Relaxed crystal structures

CdIn2SeS3 (Imm2), relaxed in r2SCAN:
{"group": "Imm2", "cell": {"a": 7.805, "b": 7.811, "c": 11.058}, "sites": [["Cd", "2a", 0, 0, 0], ["Cd", "2b", 0, 0.5, 0.2303], ["In", "4c", 0.2468, 0, 0.3574], ["In", "4d", 0, 0.2475, 0.6039], ["Se", "4d", 0, 0.2617, 0.8505], ["S", "4c", 0.2303, 0, 0.596], ["S", "4c", 0.2743, 0, 0.1191], ["S", "4d", 0, 0.2309, 0.3655]]}

Li2CdGeSe4 (Pmn21), relaxed in r2SCAN:
{"group": "Pmn2_1", "cell": {"a": 8.159, "b": 7.194, "c": 6.748}, "sites": [["Li", "4b", 0.2543, 0.3263, 0], ["Cd", "2a", 0, 0.8522, 0.995], ["Ge", "2a", 0, 0.1727, 0.4982], ["Se", "4b", 0.2317, 0.3353, 0.3773], ["Se", "2a", 0, 0.1923, 0.8481], ["Se", "2a", 0, 0.8613, 0.3911]]}

CdAl2SeS3 (P1), relaxed in r2SCAN:
{"group": "P1", "cell": {"a": 5.685, "b": 5.625, "c": 6.558, "alpha": 64.66, "beta": 116.05, "gamma": 89.26}, "sites": [["Cd", "1a", 0, 0, 0], ["Al", "1a", 0.252, 0.2524, 0.5087], ["Al", "1a", 0.5078, 0.5071, 0.9997], ["Se", "1a", 0.4207, 0.1263, 0.2843], ["S", "1a", 0.1531, 0.8753, 0.7373], ["S", "1a", 0.5867, 0.3978, 0.7366], ["S", "1a", 0.8734, 0.5922, 0.2646]]}

Mg4CdSeS4 (I-4), relaxed in r2SCAN:
{"group": "I-4", "cell": {"a": 9.102, "c": 5.764}, "sites": [["Cd", "2a", 0, 0, 0], ["Mg", "8g", 0.204, 0.397, 0.0094], ["Se", "2d", 0, 0.5, 0.75], ["S", "8g", 0.1026, 0.2032, 0.2588]]}

Cd2Al6Se2S9 (P1), relaxed in r2SCAN:
{"group": "P1", "cell": {"a": 5.58, "b": 6.481, "c": 14.126, "alpha": 74.19, "beta": 90.39, "gamma": 64.66}, "sites": [["Cd", "1a", 0.7273, 0.5455, 0.0909], ["Cd", "1a", 0.6313, 0.7443, 0.4533], ["Al", "1a", 0.4583, 0.0928, 0.1822], ["Al", "1a", 0.1848, 0.6382, 0.2739], ["Al", "1a", 0.351, 0.2869, 0.5463], ["Al", "1a", 0.1078, 0.8204, 0.639], ["Al", "1a", 0.5556, 0.9128, 0.8239], ["Al", "1a", 0.2755, 0.4251, 0.9113], ["Se", "1a", 0.7133, 0.1084, 0.6814], ["Se", "1a", 0.462, 0.6164, 0.7774], ["S", "1a", 0.322, 0.8374, 0.1464], ["S", "1a", 0.1092, 0.3517, 0.2366], ["S", "1a", 0.8088, 0.9231, 0.3053], ["S", "1a", 0.5013, 0.4434, 0.4111], ["S", "1a", 0.2174, 0.0339, 0.5072], ["S", "1a", 0.0078, 0.5483, 0.5999], ["S", "1a", 0.193, 0.1611, 0.8658], ["S", "1a", 0.9124, 0.7205, 0.9435], ["S", "1a", 0.6008, 0.2485, 0.0448]]}

SrCdGeSe4 (Ama2), relaxed in r2SCAN:
{"group": "Ama2", "cell": {"a": 10.941, "b": 10.792, "c": 6.719}, "sites": [["Sr", "4a", 0, 0, 0], ["Cd", "4b", 0.25, 0.1624, 0.4376], ["Ge", "4b", 0.25, 0.2801, 0.9897], ["Se", "8c", 0.0775, 0.2681, 0.2036], ["Se", "4b", 0.25, 0.4355, 0.7477], ["Se", "4b", 0.25, 0.0909, 0.8054]]}

CdAl2SeS3 (Pc), relaxed in r2SCAN:
{"group": "Pn", "cell": {"a": 7.983, "b": 6.639, "c": 6.28, "beta": 89.9}, "sites": [["Cd", "2a", 0, 0.8326, 0], ["Al", "2a", 0.2479, 0.3137, -0.0016], ["Al", "2a", 0.0014, 0.1757, 0.5015], ["Se", "2a", 0.7684, 0.3535, 0.3529], ["S", "2a", 0.2305, 0.3216, 0.3579], ["S", "2a", 0.0063, 0.1955, 0.8615], ["S", "2a", 0.9874, 0.8468, 0.4061]]}

CdAl2SeS3 (R-3m), relaxed in r2SCAN:
{"group": "R-3m", "cell": {"a": 7.389, "c": 18.025}, "sites": [["Cd", "6c", 0, 0, 0.1139], ["Al", "3b", 0, 0, 0.5], ["Al", "9e", 0.5, 0, 0], ["Se", "6c", 0, 0, 0.2574], ["S", "18h", 0.188, 0.376, 0.0772]]}

CdAl2SeS3 (P21), relaxed in r2SCAN:
{"group": "P2_1", "cell": {"a": 5.624, "b": 10.322, "c": 5.688, "beta": 89.26}, "sites": [["Cd", "2a", 0.7429, 0, 0.7535], ["Al", "2a", 0.2486, -0.0001, 0.2605], ["Al", "2a", 0.2516, 0.2544, 0.7443], ["Se", "2a", 0.0121, 0.1425, 0.028], ["S", "2a", 0.4679, 0.1319, 0.4912], ["S", "2a", 0.4854, 0.8688, 0.0416], ["S", "2a", 0.0075, 0.8683, 0.4752]]}
